Relaxed structures from a DFT study of a Si dangling bond (backed by one Ge, one O and one Si) near the interface of HfO2/SiO2 on Si0.75Ge0.25(001) strained to Si

They can include metastable forms and reference structures, such as a clean host or a free molecule. Learned potentials proposed many of the starting structures, and made any amorphous part.

A reaction's end (ClGe22H5Hf33O131Si100), relaxed in r2SCAN:
292
Lattice="10.8885 0 0 0 10.8885 0 1.0626 -0.3853 38.1647" pbc="T T T"
O 2.801 2.754 0.088
O 8.268 8.126 0.133
Si 4.011 3.846 0.228
Si 9.44 9.254 0.202
Si 1.553 1.735 0.324
Si 1.956 7.038 0.291
Si 4.022 9.377 0.286
Si 7.166 6.966 0.398
Si 7.461 1.785 0.484
Si 9.097 3.556 0.49
Ge 2.776 0.041 1.546
Si 0.196 8.112 1.502
Si 8.466 0.03 1.633
Si 5.63 2.749 1.608
Si 3.022 5.486 1.64
Ge 5.54 8.158 1.627
Ge 8.252 5.372 1.737
Ge 10.907 2.73 1.763
Si 4.241 1.357 2.943
Ge 1.504 4.191 2.996
Si 9.756 6.769 2.967
Si 1.465 9.502 2.97
Ge 6.968 9.593 2.967
Si 6.859 4.07 3.133
Si 4.283 6.788 3.109
Si 9.712 1.272 3.173
Si 5.556 0.016 4.373
Ge 2.873 2.714 4.361
Si 8.283 2.686 4.421
Si 0.144 5.479 4.439
Ge 8.344 8.136 4.351
Si 2.854 8.177 4.367
Si 5.589 5.447 4.514
Si 0.196 10.817 4.47
Si 1.52 1.346 5.803
Si 6.915 1.342 5.755
Si 4.195 4.083 5.79
Si 9.663 4.064 5.774
Si 1.51 6.829 5.755
Si 6.978 6.803 5.824
Si 4.224 9.524 5.766
Si 9.68 9.494 5.78
Ge 8.289 -0.026 7.143
Ge 5.548 2.69 7.146
Si 2.896 0.015 7.16
Si 11.014 2.701 7.159
Si 8.339 5.436 7.169
Ge 2.841 5.457 7.17
Ge 11.005 8.114 7.171
Si 5.588 8.165 7.164
Si 9.662 1.336 8.543
Si 1.444 4.089 8.537
Ge 1.505 9.537 8.54
Si 4.214 1.348 8.578
Ge 6.928 4.09 8.551
Si 4.253 6.796 8.557
Si 9.657 6.756 8.592
Si 6.939 9.499 8.562
Si 10.962 -0.051 9.917
Si 5.606 -0.007 9.918
Si 2.838 2.77 9.867
Si 8.289 8.125 9.931
Ge 8.286 2.674 9.97
Si 5.564 5.441 9.96
Si 11.014 5.421 9.974
Ge 2.888 8.148 9.966
Si 1.472 1.364 11.121
Si 4.157 4.11 11.317
Si 9.625 4.085 11.324
Si 6.947 6.778 11.315
Si 4.306 9.53 11.295
Si 9.625 9.459 11.347
Si 6.899 1.306 11.383
Si 1.478 6.796 11.352
Ge 2.873 0.08 12.499
Ge 10.98 2.601 12.56
Si 8.246 -0.114 12.737
Si 5.468 2.696 12.668
Si 2.884 5.539 12.737
Ge 5.622 8.146 12.741
Ge 8.267 5.419 12.779
Si 11.029 8.144 12.755
Ge 1.49 4.033 13.906
Si 1.569 9.619 13.913
Si 9.655 1.203 14.011
Si 4.196 1.298 14.071
Si 6.73 4.014 14.089
Si 9.739 6.793 14.221
Si 4.166 6.936 14.214
Ge 6.995 9.464 14.335
Si 8.358 2.719 15.175
Si 0.445 0.196 15.343
Si 2.591 2.485 15.273
O 9.249 4.086 15.261
Si 10.664 4.88 15.291
Si 3.241 8.855 15.346
Si 5.759 5.724 15.445
Si 5.059 10.434 15.377
Si 8.194 7.788 15.673
O 1.375 1.494 15.782
O 7.009 6.688 15.864
H 2.654 4.988 16.514
H 11.311 3.217 16.638
O 8.219 2.027 16.651
O 3.018 3.268 16.655
Cl 2.223 6.202 16.726
H 5.298 -0.001 16.777
O 11.1 4.153 16.794
O 2.497 8.9 16.835
O 11.126 10.328 16.788
O 5.116 5.322 16.889
O 8.812 8.027 17.174
Si 1.232 9.42 17.724
O 6.809 3.7 17.931
Si 8.044 2.678 18.137
O 10.113 5.889 18.086
Si 2.816 3.204 18.295
Si 5.522 4.599 18.27
O 11.204 8.228 18.299
Si 9.79 7.446 18.356
O 9.466 3.31 18.595
O 2.88 1.653 18.705
Si 10.718 4.434 18.662
O 1.434 3.871 18.773
O 4.169 3.909 18.839
O 1.871 10.173 18.995
O 7.454 1.58 19.152
O 6.037 5.579 19.445
Si 2.142 0.682 19.76
O 9.047 7.689 19.802
O 0.696 1.346 20.097
O 6.743 10.099 20.136
O 10.66 4.812 20.27
Si 7.602 0.581 20.409
O 9.214 0.332 20.519
Si 6.437 5.21 20.977
O 3.01 0.517 21.1
Si 10.457 1.088 21.201
O 7.872 4.555 21.267
Si 9.248 7.996 21.386
Hf 6.054 8.833 21.469
O 5.328 4.183 21.6
O 6.422 6.688 21.665
O 10.413 8.978 21.708
O 7.169 1.197 21.829
O 3.29 5.77 21.815
Hf 9.795 4.513 21.914
O 4.199 8.247 22.044
O 10.084 2.459 22.054
O 7.907 8.585 22.208
O 2.905 3.143 22.324
O 9.386 6.607 22.27
O 1.595 7.722 22.29
Si 3.929 4.378 22.35
O 11.058 0.3 22.489
Si 3.055 7.202 22.518
O 5.439 10.294 22.739
Hf 3.197 1.046 23
O 11.337 4.838 23.288
Hf 0.726 9.252 23.267
Hf 7.622 6.639 23.489
O 2.614 9.959 23.473
Hf 6.624 0.861 23.711
O 4.96 1.983 23.755
O 1.617 1.832 23.891
O 3.87 4.618 24.006
O 6.499 5.021 23.973
Hf 10.46 1.564 24.102
O 8.89 4.885 24.125
O 8.439 2.002 24.17
O 3.38 7.218 24.196
O 5.917 7.625 24.2
Hf 1.877 3.848 24.326
Hf 4.479 9.194 24.276
O 11.493 7.844 24.799
Hf 10.457 6.047 24.878
O 8.755 7.47 24.946
O 10.656 10.623 24.881
Hf 5.071 5.938 25.138
O 6.247 10.157 25.057
O 3.745 0.37 25.205
Hf 7.544 3.628 25.163
O 11.026 3.095 25.409
O 1.407 5.496 25.619
O 6.62 1.677 25.723
Hf 4.583 2.221 25.896
O 2.749 3.023 26.052
O 5.623 4.03 26.085
Hf 2.181 7.332 26.154
O 3.742 8.79 26.178
O 6.725 6.283 26.481
O 3.784 6.039 26.659
O 8.628 9.778 26.682
O 9.82 6.01 26.76
Hf 6.844 -0.237 26.922
Hf 8.322 7.594 26.938
Hf 10.546 10.435 26.931
O 1.479 0.788 26.995
O 1.3 9.129 27.016
O 8.021 3.766 27.065
Hf 3.042 10.486 27.05
O 9.946 1.466 27.184
Hf 0.957 2.726 27.301
O 4.716 0.888 27.511
O 6.515 8.821 27.716
Hf 6.529 4.918 28.041
O 1.964 6.913 28.219
O 9.991 7.95 28.182
O 7.29 1.133 28.361
O 10.412 3.92 28.357
Hf 8.897 2.503 28.531
O 2.259 3.794 28.468
O 4.923 3.658 28.588
Hf 3.392 5.478 28.637
O 8.044 6.172 28.701
Hf 9.975 5.86 28.899
O 5.238 6.386 29.001
O 2.788 9.729 29.013
O 10.64 10.342 29.02
Hf 0.849 8.518 29.126
Hf 5.615 1.881 29.36
O 0.936 1.871 29.497
Hf 5.771 8.327 29.538
O 7.309 3.469 29.559
O 5.422 10.485 29.819
O 3.741 1.511 30.049
Hf 2.366 2.971 30.346
O 11.087 6.94 30.268
O 9.293 1.887 30.429
O 2.918 5.115 30.527
O 7.384 8.192 30.519
Hf 10.908 0.493 30.731
Hf 3.617 10.365 30.669
O 9.54 4.669 30.889
O 4.406 8.469 31.042
O 0.928 9.364 31.038
O 5.856 2.507 31.396
Hf 7.936 3.244 31.545
O 1.953 0.857 31.749
O 1.058 3.692 31.798
Si 10.578 4.505 32.105
Si 7.71 8.398 32.086
O 3.502 3.38 32.22
O 7.072 4.926 32.22
Hf 11.163 7.87 32.287
O 9.884 0.085 32.422
O 2.389 7.215 32.412
O 9.171 7.837 32.354
O 7.462 9.948 32.452
Hf 2.513 5.186 32.599
Si 4.832 2.602 32.666
O 7.811 1.702 32.777
O 11.233 5.814 32.775
O 6.499 7.588 32.906
O 3.215 9.837 32.854
O 4.261 1.119 33.041
Si 8.41 0.239 33.063
Si 2.748 0.475 33.138
O 4.718 5.942 33.08
Hf 4.05 7.951 33.11
O 9.755 3.583 33.203
Si 6.366 5.934 33.23
O 5.427 3.322 34.005
O 11.183 8.714 34.089
O 1.911 0.774 34.45
O 2.433 5.176 34.564
O 7.168 5.827 34.649
O 8.256 0.052 34.687
Si 9.964 3.424 34.864
O 3.409 7.588 34.97
O 11.49 2.877 35.208
O 8.773 2.493 35.404
O 9.621 4.9 35.413
O 9.242 7.452 35.395
O 3.469 2.527 35.483
Si 5.095 2.784 35.525
Si 10.742 8.12 35.513
O 6.177 1.553 35.649
Si 1.936 1.95 35.575
Si 8.47 6.044 35.605
Si 2.427 6.426 35.585
Si 7.789 1.225 35.694
O 11.808 6.958 35.87
O 5.42 3.765 36.792
O 10.789 9.183 36.775
O 1.826 1.253 37.035
O 2.821 5.839 37.058
O 7.846 5.959 37.105
O 8.098 0.754 37.2
H 5.738 9.568 37.246
H 10.66 3.608 37.339
O 3.965 7.899 37.98

A reaction's end (ClGe22H5Hf33O131Si100), relaxed in r2SCAN:
292
Lattice="10.8885 0 0 0 10.8885 0 1.0626 -0.3853 38.1647" pbc="T T T"
O 2.811 2.751 0.075
O 8.278 8.123 0.122
Si 4.018 3.846 0.225
Si 9.445 9.256 0.201
Si 1.564 1.733 0.32
Si 1.964 7.038 0.291
Si 4.033 9.372 0.273
Si 7.173 6.966 0.395
Si 7.47 1.784 0.483
Si 9.107 3.552 0.481
Ge 2.788 0.037 1.532
Si 0.206 8.115 1.493
Si 8.476 0.03 1.63
Si 5.639 2.75 1.601
Si 3.032 5.485 1.635
Ge 5.55 8.159 1.619
Ge 8.262 5.369 1.724
Ge 10.918 2.729 1.754
Si 4.253 1.353 2.927
Si 9.767 6.767 2.95
Ge 1.516 4.187 2.985
Si 1.479 9.5 2.959
Ge 6.979 9.591 2.958
Si 6.872 4.07 3.123
Si 4.296 6.786 3.101
Si 9.726 1.271 3.166
Ge 2.887 2.71 4.344
Ge 8.357 8.133 4.334
Si 5.567 0.015 4.357
Si 8.297 2.688 4.411
Si 0.154 5.478 4.416
Si 2.866 8.175 4.356
Si 5.604 5.446 4.503
Si 0.212 10.815 4.458
Si 6.927 1.339 5.736
Si 1.517 6.822 5.733
Si 4.239 9.524 5.75
Si 1.54 1.341 5.787
Si 4.209 4.078 5.773
Si 9.681 4.071 5.758
Si 6.994 6.803 5.808
Si 9.693 9.489 5.762
Si 2.916 0.012 7.146
Ge 8.3 -0.031 7.119
Ge 5.561 2.684 7.127
Si 11.036 2.703 7.131
Ge 2.846 5.451 7.143
Si 5.604 8.166 7.144
Si 8.358 5.442 7.154
Ge 11.018 8.107 7.15
Si 9.682 1.337 8.499
Si 1.469 4.076 8.521
Ge 6.947 4.085 8.52
Si 4.258 6.793 8.517
Ge 1.524 9.523 8.513
Si 6.952 9.5 8.545
Si 4.239 1.339 8.568
Si 9.67 6.765 8.585
Si 5.629 -0.013 9.918
Si 10.98 -0.049 9.864
Ge 8.304 2.661 9.929
Si 2.867 2.757 9.86
Si 5.565 5.435 9.905
Si 11.033 5.412 9.941
Ge 2.913 8.144 9.943
Si 8.301 8.145 9.926
Si 1.498 1.329 11.087
Si 4.206 4.099 11.297
Si 9.637 4.071 11.275
Si 1.501 6.783 11.31
Si 6.916 6.782 11.256
Si 4.322 9.525 11.294
Si 9.643 9.514 11.321
Si 6.939 1.303 11.372
Ge 2.882 0.063 12.509
Ge 10.999 2.575 12.494
Si 5.526 2.688 12.666
Ge 8.235 5.416 12.67
Si 2.914 5.515 12.693
Ge 5.639 8.14 12.744
Si 11.034 8.156 12.659
Si 8.285 -0.069 12.777
Ge 1.528 3.972 13.808
Si 1.587 9.548 13.891
Si 9.698 6.782 14.01
Si 4.256 1.279 14.056
Si 9.709 1.277 14.052
Si 6.789 4.032 14.077
Si 4.171 6.898 14.199
Ge 7.035 9.45 14.342
Si 10.8 5.061 15.117
Si 2.642 2.46 15.238
Si 8.497 2.909 15.219
Si 0.498 0.136 15.313
O 9.324 4.32 15.392
Si 5.78 5.722 15.425
Si 3.246 8.791 15.364
Si 5.069 10.388 15.37
Si 8.262 7.727 15.619
O 1.513 1.366 15.733
O 7.027 6.688 15.848
Cl 1.347 6.301 16.153
H 10.912 2.893 16.444
O 11.213 3.802 16.6
O 8.381 2.188 16.698
O 2.916 3.284 16.656
H 1.302 3.758 16.687
H 5.297 -0.033 16.769
O 11.179 10.26 16.759
O 5.132 5.33 16.878
O 2.557 8.811 16.883
O 8.931 7.892 17.12
Si 1.278 9.377 17.728
O 6.893 3.788 18.004
Si 8.121 2.756 18.2
O 10.202 5.82 18.226
Si 2.837 3.264 18.296
Si 5.556 4.647 18.269
Si 9.854 7.401 18.375
O 11.235 8.237 18.392
O 9.551 3.341 18.745
O 1.46 4.012 18.75
O 2.846 1.732 18.756
O 4.214 3.916 18.818
Si 10.755 4.466 18.958
O 1.907 10.208 18.964
O 7.508 1.614 19.154
O 6.002 5.636 19.468
Si 2.132 0.7 19.764
O 9.052 7.663 19.799
O 0.676 1.346 20.114
O 6.724 10.135 20.131
Si 7.598 0.605 20.412
O 10.775 4.829 20.519
O 9.201 0.316 20.554
Si 6.418 5.229 20.987
O 2.995 0.523 21.108
Si 10.448 1.072 21.227
O 7.856 4.556 21.246
Si 9.236 7.98 21.385
Hf 6.043 8.85 21.454
O 5.318 4.19 21.612
O 6.409 6.696 21.696
O 10.4 8.959 21.727
O 7.153 1.229 21.827
O 3.285 5.772 21.831
O 10.065 2.436 22.087
Hf 9.714 4.475 22.057
O 4.199 8.252 22.066
O 7.892 8.597 22.193
O 2.893 3.147 22.34
O 9.346 6.603 22.293
O 1.594 7.721 22.302
Si 3.92 4.379 22.368
O 11.061 0.288 22.51
Si 3.054 7.203 22.533
O 5.444 10.295 22.74
Hf 3.18 1.049 23.006
Hf 0.719 9.241 23.278
O 11.312 4.835 23.351
Hf 7.6 6.672 23.52
O 2.607 9.96 23.481
Hf 6.618 0.872 23.71
O 4.947 1.982 23.761
O 1.604 1.834 23.907
O 3.861 4.616 24.025
O 6.495 5.033 23.989
Hf 10.456 1.548 24.136
O 8.878 4.887 24.143
O 8.434 2.014 24.183
O 3.376 7.217 24.211
O 5.908 7.637 24.238
Hf 4.472 9.203 24.283
Hf 1.867 3.848 24.356
O 11.492 7.839 24.817
Hf 10.452 6.055 24.915
O 10.645 10.606 24.9
O 8.753 7.479 24.974
O 6.241 10.17 25.059
O 3.735 0.37 25.214
Hf 7.522 3.628 25.192
Hf 5.061 5.938 25.156
O 11.018 3.082 25.436
O 6.611 1.685 25.728
O 1.4 5.495 25.657
Hf 4.571 2.215 25.903
O 2.741 3.019 26.073
O 5.608 4.028 26.097
Hf 2.182 7.334 26.174
O 3.738 8.794 26.187
O 6.722 6.275 26.498
O 3.782 6.041 26.678
O 8.614 9.777 26.701
O 9.803 6.003 26.787
Hf 6.829 -0.238 26.931
O 1.466 0.781 27.004
Hf 8.31 7.597 26.965
O 1.295 9.124 27.031
Hf 10.534 10.424 26.953
O 8.013 3.766 27.084
Hf 3.033 10.485 27.064
O 9.934 1.456 27.198
Hf 0.95 2.718 27.326
O 4.711 0.884 27.517
O 6.5 8.818 27.722
Hf 6.523 4.92 28.066
O 1.968 6.917 28.238
O 9.985 7.951 28.195
O 7.281 1.132 28.367
O 10.403 3.915 28.373
Hf 8.889 2.497 28.546
O 2.251 3.795 28.483
O 4.917 3.66 28.604
Hf 3.387 5.475 28.655
O 8.033 6.175 28.725
Hf 9.964 5.854 28.921
O 5.233 6.384 29.018
O 2.781 9.732 29.024
O 10.634 10.338 29.036
Hf 0.846 8.513 29.142
Hf 5.609 1.88 29.372
O 0.931 1.867 29.504
O 7.305 3.466 29.571
Hf 5.764 8.329 29.55
O 5.418 10.486 29.828
O 3.735 1.509 30.053
O 11.084 6.933 30.278
O 9.289 1.884 30.441
Hf 2.361 2.968 30.36
O 2.915 5.11 30.541
O 7.38 8.197 30.523
Hf 10.905 0.489 30.746
Hf 3.613 10.365 30.681
O 9.535 4.669 30.896
O 4.398 8.468 31.048
O 0.923 9.36 31.05
O 5.85 2.504 31.402
Hf 7.931 3.24 31.559
O 1.949 0.855 31.755
O 1.051 3.688 31.807
Si 10.572 4.502 32.114
Si 7.706 8.395 32.092
O 3.495 3.373 32.23
O 7.063 4.925 32.219
Hf 11.159 7.866 32.3
O 9.878 0.082 32.431
O 2.384 7.21 32.419
O 9.166 7.832 32.357
O 7.456 9.944 32.459
Hf 2.508 5.181 32.613
Si 4.827 2.597 32.672
O 7.802 1.695 32.783
O 11.227 5.81 32.785
O 6.491 7.584 32.907
O 3.207 9.832 32.86
O 4.258 1.111 33.04
Si 8.403 0.234 33.072
Si 2.744 0.471 33.145
O 4.711 5.938 33.087
Hf 4.044 7.947 33.12
O 9.743 3.579 33.205
Si 6.36 5.931 33.234
O 5.428 3.318 34.007
O 11.181 8.717 34.092
O 1.906 0.772 34.454
O 2.428 5.172 34.573
O 7.166 5.824 34.648
O 8.25 0.046 34.694
Si 9.958 3.42 34.869
O 3.403 7.585 34.975
O 11.487 2.875 35.202
O 8.767 2.49 35.405
O 9.618 4.899 35.411
O 9.239 7.452 35.389
O 3.467 2.528 35.475
Si 5.094 2.783 35.528
Si 10.737 8.121 35.517
Si 1.933 1.951 35.576
Si 8.468 6.044 35.605
Si 2.421 6.423 35.594
Si 7.784 1.22 35.7
O 6.171 1.548 35.652
O 11.802 6.957 35.87
O 5.422 3.769 36.786
O 10.789 9.189 36.771
O 1.828 1.253 37.033
O 2.816 5.835 37.062
O 7.844 5.961 37.102
O 8.098 0.747 37.203
H 5.748 9.559 37.23
H 10.667 3.6 37.327
O 3.978 7.89 37.966

A reaction's end (ClGe22H5Hf33O131Si100), relaxed in r2SCAN:
292
Lattice="10.8885 0 0 0 10.8885 0 1.0626 -0.3853 38.1647" pbc="T T T"
O 2.839 2.772 0.08
O 8.308 8.141 0.125
Si 4.047 3.868 0.219
Si 9.474 9.276 0.194
Si 1.592 1.753 0.326
Si 1.997 7.064 0.291
Si 4.068 9.396 0.273
Si 7.202 6.986 0.396
Si 7.501 1.807 0.485
Si 9.141 3.577 0.48
Ge 2.826 0.063 1.536
Si 0.242 8.145 1.493
Si 8.515 0.057 1.631
Si 5.676 2.781 1.603
Si 3.071 5.513 1.633
Ge 5.586 8.187 1.623
Ge 8.301 5.395 1.726
Ge 0.065 2.76 1.76
Si 4.292 1.382 2.93
Ge 1.556 4.218 2.988
Si 9.806 6.797 2.953
Si 1.517 9.529 2.963
Ge 7.018 9.62 2.961
Si 6.914 4.098 3.128
Si 4.334 6.814 3.104
Si 9.765 1.3 3.17
Ge 2.93 2.743 4.348
Ge 8.4 8.167 4.338
Si 5.611 0.049 4.363
Si 8.344 2.721 4.42
Si 0.199 5.515 4.423
Si 2.909 8.207 4.361
Si 0.257 -0.038 4.463
Si 5.649 5.48 4.507
Si 6.973 1.374 5.743
Si 1.562 6.86 5.744
Si 1.588 1.376 5.794
Si 4.255 4.112 5.776
Si 9.733 4.105 5.769
Si 7.04 6.839 5.815
Si 9.738 9.526 5.765
Si 4.283 9.557 5.758
Ge 8.351 0.009 7.126
Si 0.208 2.743 7.147
Ge 5.61 2.724 7.134
Ge 2.901 5.489 7.149
Si 2.966 0.051 7.156
Si 8.409 5.482 7.161
Si 5.654 8.204 7.155
Ge 11.066 8.153 7.158
Si 9.733 1.38 8.508
Si 1.541 4.112 8.54
Ge 6.997 4.128 8.526
Si 4.31 6.829 8.53
Ge 1.568 9.572 8.527
Si 4.294 1.378 8.577
Si 9.721 6.808 8.591
Si 7.003 9.545 8.554
Si 5.686 0.035 9.931
Si 11.033 0.01 9.887
Ge 8.355 2.705 9.934
Si 2.951 2.801 9.891
Si 5.625 5.476 9.923
Si 11.093 5.456 9.941
Ge 2.96 8.184 9.945
Si 8.356 8.193 9.934
Si 1.554 1.394 11.11
Si 4.313 4.123 11.346
Si 9.697 4.117 11.27
Si 1.56 6.816 11.318
Si 6.97 6.837 11.268
Si 4.367 9.568 11.288
Si 9.692 9.563 11.335
Si 7.001 1.352 11.391
Ge 2.946 0.111 12.508
Ge 11.058 2.653 12.517
Si 2.978 5.537 12.691
Ge 8.309 5.473 12.665
Ge 5.679 8.194 12.746
Si 11.086 8.197 12.658
Si 8.336 -0.013 12.796
Si 5.664 2.741 12.759
Ge 1.564 4.061 13.853
Si 1.629 9.598 13.878
Si 9.705 6.869 14.021
Si 4.286 1.338 14.069
Si 9.776 1.335 14.056
Si 6.989 4.107 14.168
Si 4.233 6.909 14.183
Ge 7.034 9.529 14.349
Si 10.922 5.26 15.14
Si 2.641 2.514 15.22
Si 0.544 0.192 15.305
Si 8.749 2.998 15.317
Si 3.249 8.767 15.339
Si 5.045 10.418 15.392
Si 5.841 5.764 15.451
Si 8.256 7.834 15.623
O 1.575 1.387 15.74
O 9.85 4.156 15.775
O 7.061 6.759 15.898
O 0.901 6.164 16.201
O 3.054 3.322 16.572
O 8.256 2.197 16.657
O 11.196 10.294 16.74
H 5.275 -0.037 16.802
O 2.475 8.678 16.822
O 5.115 5.411 16.875
H 1.434 5.712 16.863
O 8.927 8.068 17.109
Si 1.27 9.372 17.675
O 6.515 3.539 17.975
Si 7.908 2.723 18.148
Si 2.617 3.369 18.127
O 1.116 4.043 18.242
O 10.039 5.925 18.236
Si 5.352 4.623 18.259
Si 9.792 7.516 18.375
O 11.218 8.29 18.416
O 9.27 3.475 18.649
O 2.667 1.884 18.731
O 3.871 4.176 18.79
Si 10.527 4.504 18.849
O 2.053 10.223 18.849
O 7.496 1.535 19.132
Cl 4.499 8.164 19.139
H 3.614 9.14 19.157
O 5.994 5.521 19.441
Si 2.085 0.743 19.7
O 8.99 7.781 19.787
O 0.571 1.224 20.039
O 6.683 10.139 20.159
Si 7.546 0.594 20.435
O 10.759 4.699 20.42
O 9.133 0.271 20.636
O 2.956 0.547 21.032
Si 6.378 5.157 20.977
Si 10.41 1.026 21.234
O 7.824 4.507 21.257
Si 9.151 7.997 21.391
Hf 5.932 8.792 21.375
O 5.264 4.126 21.587
O 6.331 6.634 21.667
O 7.075 1.279 21.811
O 3.256 5.75 21.841
O 10.315 8.95 21.801
Hf 9.708 4.458 22.017
O 10.059 2.412 22.074
O 9.284 6.573 22.221
O 4.153 8.228 22.214
O 7.782 8.551 22.174
O 2.828 3.124 22.318
O 1.548 7.694 22.31
Si 3.875 4.339 22.356
O 11.081 0.275 22.502
Si 2.995 7.155 22.585
O 5.374 10.281 22.7
Hf 3.138 1.01 22.97
O 11.289 4.821 23.32
Hf 0.678 9.218 23.306
Hf 7.546 6.628 23.486
O 2.562 9.949 23.469
Hf 6.559 0.838 23.675
O 4.884 1.949 23.739
O 1.59 1.806 23.92
O 3.831 4.563 24.016
O 6.46 4.985 23.982
Hf 10.432 1.524 24.132
O 8.851 4.846 24.105
O 8.409 1.963 24.17
O 3.308 7.146 24.253
O 5.868 7.573 24.259
Hf 4.45 9.159 24.263
Hf 1.833 3.818 24.35
O 11.448 7.803 24.83
Hf 10.411 6.015 24.909
O 8.709 7.427 24.946
O 10.621 10.579 24.894
O 6.219 10.124 25.025
O 3.709 0.331 25.212
Hf 7.497 3.584 25.174
Hf 5.027 5.886 25.165
O 10.983 3.06 25.426
O 6.567 1.648 25.692
O 1.356 5.456 25.656
Hf 4.528 2.18 25.881
O 2.706 2.998 26.075
O 5.582 3.985 26.098
Hf 2.147 7.295 26.18
O 3.699 8.759 26.176
O 6.69 6.239 26.502
O 3.749 5.996 26.688
O 8.589 9.743 26.679
O 9.759 5.969 26.777
Hf 6.806 -0.267 26.896
Hf 8.28 7.561 26.944
O 1.44 0.754 27.002
O 1.266 9.097 27.03
Hf 10.508 10.395 26.951
O 7.984 3.729 27.069
Hf 3.008 10.452 27.052
O 9.911 1.428 27.188
Hf 0.929 2.694 27.324
O 4.68 0.866 27.509
O 6.473 8.799 27.709
Hf 6.499 4.888 28.064
O 1.941 6.888 28.247
O 9.961 7.921 28.179
O 7.252 1.104 28.34
O 10.374 3.888 28.365
Hf 8.864 2.465 28.534
O 2.224 3.773 28.49
O 4.891 3.644 28.622
Hf 3.37 5.45 28.665
O 8.009 6.148 28.724
Hf 9.939 5.83 28.915
O 5.216 6.365 29.02
O 2.759 9.703 29.019
O 10.604 10.312 29.034
Hf 0.821 8.488 29.136
Hf 5.585 1.848 29.361
O 0.912 1.842 29.506
Hf 5.752 8.31 29.544
O 7.287 3.437 29.563
O 5.396 10.466 29.824
O 3.715 1.484 30.055
O 11.052 6.915 30.276
O 9.264 1.853 30.432
Hf 2.344 2.944 30.364
O 7.371 8.195 30.52
O 2.894 5.087 30.551
Hf 10.886 0.466 30.743
Hf 3.588 10.339 30.674
O 9.524 4.642 30.895
O 4.386 8.447 31.042
O 0.911 9.339 31.044
O 5.838 2.477 31.396
Hf 7.915 3.217 31.552
O 1.935 0.835 31.76
O 1.039 3.662 31.815
Si 10.561 4.48 32.114
Si 7.697 8.384 32.09
O 3.486 3.352 32.236
O 7.057 4.904 32.223
Hf 11.15 7.845 32.295
O 9.868 0.068 32.436
O 2.377 7.187 32.417
O 9.157 7.82 32.359
O 7.447 9.929 32.473
Hf 2.498 5.158 32.621
Si 4.82 2.575 32.671
O 7.793 1.682 32.79
O 11.218 5.789 32.782
O 6.483 7.566 32.9
O 3.196 9.813 32.857
O 4.251 1.091 33.046
Si 8.395 0.222 33.08
Si 2.737 0.452 33.147
O 4.708 5.919 33.096
Hf 4.039 7.927 33.111
O 9.736 3.564 33.212
Si 6.358 5.914 33.237
O 5.431 3.298 34.001
O 11.186 8.703 34.085
O 1.912 0.761 34.465
O 2.422 5.168 34.584
O 7.173 5.819 34.65
O 8.25 0.041 34.705
Si 9.961 3.415 34.872
O 3.402 7.584 34.971
O 11.491 2.866 35.206
O 8.771 2.487 35.416
O 9.623 4.895 35.414
O 9.247 7.452 35.391
O 3.473 2.527 35.479
Si 5.101 2.78 35.527
Si 10.745 8.121 35.515
Si 1.941 1.947 35.58
Si 8.475 6.043 35.606
Si 2.425 6.425 35.598
Si 7.789 1.218 35.711
O 6.177 1.545 35.667
O 11.806 6.958 35.882
O 5.437 3.779 36.775
O 10.805 9.201 36.761
O 1.846 1.261 37.046
O 2.836 5.854 37.069
O 7.861 5.973 37.109
O 8.112 0.755 37.216
H 5.783 9.584 37.232
H 10.706 3.63 37.329
O 4.015 7.913 37.964
